Relaxed point defects in Sc2GeN (P63/mmc)

Each is one defect in a periodic cell, named by the atoms that it adds and removes. Nearby atoms may have rearranged, and its site needn't be the most stable one. Unless it was free, the lattice is the bulk crystal's, which may come from another functional.

One interstitial H atom (Ge6HN6Sc12), relaxed in r2SCAN with the lattice free:
25
Lattice="0.0025 -5.6411 0 4.889 -2.8227 0 0 0 13.4328" pbc="T T T"
N 0.021 -5.62 0.019
N 3.295 -5.643 0.002
N 1.638 -2.82 0.019
Sc 3.286 -7.535 1.223
Sc 1.621 -4.676 1.223
Sc 0.04 -1.868 1.223
Ge 1.849 -6.456 3.365
Ge 4.718 -6.465 3.365
Ge 3.276 -3.984 3.365
Sc 3.286 -7.535 5.508
Sc 1.621 -4.676 5.507
Sc 0.04 -1.868 5.507
N 0.021 -5.62 6.712
N 3.295 -5.643 6.728
N 1.638 -2.82 6.711
Sc 1.662 -6.569 7.903
Sc 3.281 -3.766 7.905
Sc 0.013 -3.749 8.024
Ge 1.827 -4.795 10.082
H 0.221 -3.847 10.082
Ge 2.973 -2.079 10.082
Ge 0.053 -1.518 10.082
Sc 0.013 -3.749 12.139
Sc 1.662 -6.569 12.26
Sc 3.281 -3.766 12.258

One interstitial C atom (CGe18N18Sc36), relaxed in r2SCAN with the lattice free:
73
Lattice="4.8755 8.4446 0 4.8755 -8.4446 0 0 0 -13.43" pbc="T T T"
N 4.877 -8.439 -13.395
Sc 4.877 -4.676 -12.301
Sc 3.26 -1.875 -12.301
Sc 6.494 -1.875 -12.301
Sc 4.877 0.918 -12.24
Sc 3.229 3.772 -12.24
Sc 6.525 3.772 -12.24
Sc 1.596 0.926 -12.113
Sc 8.158 0.926 -12.113
Sc 4.877 6.61 -12.113
C 4.877 -8.439 -10.098
Ge 4.877 -6.357 -10.098
Ge 3.472 -3.62 -10.098
Ge 6.282 -3.62 -10.098
Ge 4.877 -1.187 -10.098
Ge 1.804 -1.035 -10.098
Ge 7.95 -1.035 -10.098
Ge 3.435 1.988 -10.098
Ge 6.32 1.988 -10.098
Ge 4.877 4.486 -10.098
Sc 1.596 0.926 -8.083
Sc 8.158 0.926 -8.083
Sc 4.877 6.61 -8.083
Sc 4.877 0.918 -7.956
Sc 3.229 3.772 -7.956
Sc 6.525 3.772 -7.956
Sc 4.877 -4.676 -7.894
Sc 3.26 -1.875 -7.894
Sc 6.494 -1.875 -7.894
N 4.877 -8.439 -6.8
N 4.877 2.821 -6.761
N 3.244 -5.62 -6.745
N 1.626 -2.817 -6.745
N 3.259 0.011 -6.745
N 6.495 0.011 -6.745
N 1.634 2.824 -6.745
N 3.253 5.627 -6.745
N 4.877 -2.809 -6.644
Sc 4.877 -6.592 -5.587
Sc 1.601 -0.917 -5.587
Sc 8.154 -0.917 -5.587
Sc 3.233 1.871 -5.571
Sc 6.522 1.871 -5.571
Sc 4.877 4.72 -5.571
Sc 3.233 -3.758 -5.471
Sc 6.521 -3.758 -5.471
Sc 4.877 -0.91 -5.471
Ge 4.877 -4.794 -3.383
Ge 3.158 -1.817 -3.383
Ge 6.596 -1.817 -3.383
Ge 1.544 0.896 -3.383
Ge 8.211 0.896 -3.383
Ge 4.877 1.112 -3.383
Ge 3.397 3.675 -3.383
Ge 6.357 3.675 -3.383
Ge 4.877 6.67 -3.383
Sc 3.233 -3.758 -1.294
Sc 6.521 -3.758 -1.294
Sc 4.877 -0.91 -1.294
Sc 4.877 -6.592 -1.178
Sc 1.601 -0.917 -1.178
Sc 8.154 -0.917 -1.178
Sc 3.233 1.871 -1.194
Sc 6.522 1.871 -1.194
Sc 4.877 4.72 -1.194
N 4.877 -2.809 -0.121
N 3.244 -5.62 -0.02
N 1.626 -2.817 -0.021
N 3.259 0.011 -0.021
N 6.495 0.011 -0.021
N 1.634 2.824 -0.021
N 4.877 2.821 -0.005
N 3.253 5.627 -0.021

One interstitial Zn atom (Ge18N18Sc36Zn), relaxed in r2SCAN with the lattice free:
73
Lattice="4.8824 8.4565 0 4.8824 -8.4565 0 0 0 -13.5649" pbc="T T T"
N 3.234 0.009 -13.56
Sc 4.865 -4.687 -12.388
Sc 6.525 -1.891 -12.436
Sc 8.117 0.945 -12.388
Sc 3.234 3.809 -12.436
Sc 6.486 3.77 -12.388
Sc 4.826 6.566 -12.436
Sc 3.234 -1.867 -12.324
Sc 1.609 0.948 -12.324
Sc 4.859 0.948 -12.324
Ge 4.717 -6.485 -10.179
Ge 3.234 -3.916 -10.179
Ge 6.502 -3.742 -10.179
Ge 1.217 -1.155 -10.179
Ge 5.252 -1.155 -10.179
Ge 8.117 -0.945 -10.179
Zn 3.234 0.009 -10.179
Ge 6.633 1.972 -10.179
Ge 3.234 2.339 -10.179
Ge 4.849 4.715 -10.179
Sc 4.865 -4.687 -7.97
Sc 3.234 -1.867 -8.034
Sc 1.609 0.948 -8.034
Sc 4.859 0.948 -8.034
Sc 8.117 0.945 -7.97
Sc 6.486 3.77 -7.97
Sc 6.525 -1.891 -7.922
Sc 3.234 3.809 -7.922
Sc 4.826 6.566 -7.922
N 6.484 -5.625 -6.767
N 4.862 -2.815 -6.767
N 3.234 0.009 -6.798
N 6.495 0.012 -6.767
N 9.738 0.012 -6.767
N 4.866 2.832 -6.767
N 8.117 2.828 -6.773
N 6.488 5.641 -6.767
N 8.117 -2.809 -6.714
Sc 4.887 -6.583 -5.565
Sc 3.234 -3.719 -5.565
Sc 1.604 -0.932 -5.581
Sc 4.865 -0.932 -5.581
Sc 3.234 1.892 -5.581
Sc 6.463 1.874 -5.565
Sc 6.455 -3.769 -5.519
Sc 8.117 -0.891 -5.519
Sc 4.896 4.688 -5.519
Ge 4.641 -4.816 -3.397
Ge 6.652 -1.964 -3.397
Ge 3.234 -1.629 -3.397
Ge 1.815 0.829 -3.397
Ge 4.653 0.829 -3.397
Ge 8.117 1.204 -3.397
Ge 6.71 3.64 -3.397
Ge 3.234 3.956 -3.397
Ge 4.699 6.493 -3.397
Sc 6.455 -3.769 -1.274
Sc 8.117 -0.891 -1.274
Sc 4.896 4.688 -1.274
Sc 4.887 -6.583 -1.228
Sc 3.234 -3.719 -1.228
Sc 1.604 -0.932 -1.212
Sc 4.865 -0.932 -1.212
Sc 3.234 1.892 -1.212
Sc 6.463 1.874 -1.228
N 8.117 -2.809 -0.079
N 6.484 -5.625 -0.026
N 4.862 -2.815 -0.026
N 6.495 0.012 -0.026
N 9.738 0.012 -0.026
N 4.866 2.832 -0.026
N 8.117 2.828 -0.021
N 6.488 5.641 -0.026

One interstitial He atom (Ge18HeN18Sc36), relaxed in r2SCAN with the lattice free:
73
Lattice="4.8721 8.4388 0 4.8721 -8.4388 0 0 0 -13.5341" pbc="T T T"
N 1.626 2.805 -13.474
N 6.498 5.618 -13.526
Sc 6.498 -1.847 -12.37
Sc 4.905 0.911 -12.37
Sc 8.09 0.911 -12.37
Sc 4.878 -4.699 -12.267
Sc 3.249 -1.884 -12.323
Sc 1.626 0.934 -12.267
Sc 3.245 3.74 -12.267
Sc 6.498 3.744 -12.323
Sc 4.875 6.555 -12.323
Ge 4.608 -6.725 -10.182
Ge 6.498 -3.452 -10.182
Ge 4.869 -0.949 -10.151
Ge 8.127 -0.949 -10.151
Ge 3.516 1.714 -10.182
Ge 6.498 1.873 -10.151
Ge 3.221 -3.742 -10.139
Ge 1.626 -0.979 -10.139
Ge 4.902 4.696 -10.139
He 1.626 2.805 -9.02
Sc 4.849 -4.682 -7.985
Sc 3.244 -1.886 -7.96
Sc 1.626 0.901 -7.985
Sc 6.498 3.749 -7.96
Sc 3.274 3.757 -7.985
Sc 4.879 6.552 -7.96
Sc 6.498 -1.863 -7.939
Sc 4.891 0.92 -7.939
Sc 8.104 0.92 -7.939
N 3.249 -5.626 -6.752
N 4.867 -2.825 -6.752
N 0.008 -0.012 -6.752
N 3.243 -0.012 -6.752
N 4.874 2.813 -6.752
N 3.257 5.614 -6.752
N 6.498 5.618 -6.753
N 6.498 -0.008 -6.727
N 1.626 2.805 -6.739
Sc 4.867 -6.576 -5.546
Sc 3.268 -3.769 -5.533
Sc 6.498 -3.75 -5.546
Sc 4.847 -0.961 -5.523
Sc 8.149 -0.961 -5.523
Sc 1.626 -0.924 -5.533
Sc 3.257 1.863 -5.547
Sc 6.498 1.898 -5.523
Sc 4.855 4.669 -5.533
Ge 5.074 -4.812 -3.371
Ge 3.044 -2.002 -3.373
Ge 6.498 -1.674 -3.382
Ge 5.055 0.825 -3.382
Ge 7.941 0.825 -3.382
Ge 1.626 1.16 -3.371
Ge 3.05 3.627 -3.371
Ge 6.498 3.98 -3.373
Ge 5.079 6.437 -3.373
Sc 4.864 -6.577 -1.193
Sc 3.273 -3.772 -1.204
Sc 6.498 -3.747 -1.193
Sc 4.846 -0.962 -1.242
Sc 8.149 -0.962 -1.242
Sc 1.626 -0.919 -1.204
Sc 3.26 1.861 -1.193
Sc 6.498 1.899 -1.242
Sc 4.851 4.667 -1.204
N 6.498 -0.008 -0.054
N 4.871 -2.823 -0.003
N 3.247 -0.01 -0.003
N 4.874 2.808 -0.003
N 8.122 2.808 -0.003
N 3.253 5.616 -0.003
N 4.877 8.429 -0.003

One interstitial B atom (BGe18N18Sc36), relaxed in r2SCAN with the lattice free:
73
Lattice="4.8785 8.4498 0 4.8785 -8.4498 0 0 0 -13.4681" pbc="T T T"
N 3.254 -5.629 -13.462
N 1.632 -2.82 -13.462
N 3.265 0.007 -13.462
N 6.508 0.007 -13.462
N 1.64 2.821 -13.462
N 4.886 2.819 -13.452
N 3.262 5.629 -13.462
N 0.008 0.002 -13.429
Sc 4.886 -4.677 -12.298
Sc 3.273 -1.883 -12.298
Sc 6.499 -1.883 -12.298
Sc 4.886 0.922 -12.256
Sc 3.243 3.767 -12.256
Sc 6.529 3.767 -12.256
Sc 1.602 0.923 -12.14
Sc 8.171 0.923 -12.14
Sc 4.886 6.612 -12.14
Ge 4.886 -6.336 -10.094
Ge 3.454 -3.641 -10.094
Ge 6.318 -3.641 -10.094
Ge 4.886 -1.16 -10.094
Ge 1.836 -1.053 -10.094
Ge 7.936 -1.053 -10.094
B 0.008 0.002 -10.094
Ge 3.467 1.999 -10.094
Ge 6.306 1.999 -10.094
Ge 4.886 4.458 -10.094
Sc 1.602 0.923 -8.049
Sc 8.171 0.923 -8.049
Sc 4.886 6.612 -8.049
Sc 4.886 -4.677 -7.891
Sc 3.273 -1.883 -7.891
Sc 6.499 -1.883 -7.891
Sc 4.886 0.922 -7.932
Sc 3.243 3.767 -7.932
Sc 6.529 3.767 -7.932
N 0.008 0.002 -6.76
N 3.254 -5.629 -6.727
N 1.632 -2.82 -6.727
N 4.886 -2.814 -6.669
N 3.265 0.007 -6.727
N 6.508 0.007 -6.727
N 1.64 2.821 -6.727
N 4.886 2.819 -6.736
N 3.262 5.629 -6.727
Sc 4.886 -6.571 -5.554
Sc 1.632 -0.936 -5.554
Sc 8.14 -0.936 -5.554
Sc 3.23 -3.771 -5.485
Sc 6.542 -3.771 -5.485
Sc 4.886 -0.902 -5.485
Sc 3.229 1.862 -5.54
Sc 6.543 1.862 -5.54
Sc 4.886 4.732 -5.54
Ge 4.886 -4.517 -3.36
Ge 3.412 -1.963 -3.36
Ge 6.361 -1.963 -3.36
Ge 1.437 0.828 -3.36
Ge 8.335 0.828 -3.36
Ge 4.886 1.187 -3.36
Ge 3.473 3.635 -3.36
Ge 6.299 3.635 -3.36
Ge 4.886 6.801 -3.36
Sc 4.886 -6.571 -1.167
Sc 3.23 -3.771 -1.236
Sc 6.542 -3.771 -1.236
Sc 1.632 -0.936 -1.167
Sc 4.886 -0.902 -1.236
Sc 8.14 -0.936 -1.167
Sc 3.229 1.862 -1.18
Sc 6.543 1.862 -1.18
Sc 4.886 4.732 -1.18
N 4.886 -2.814 -0.052
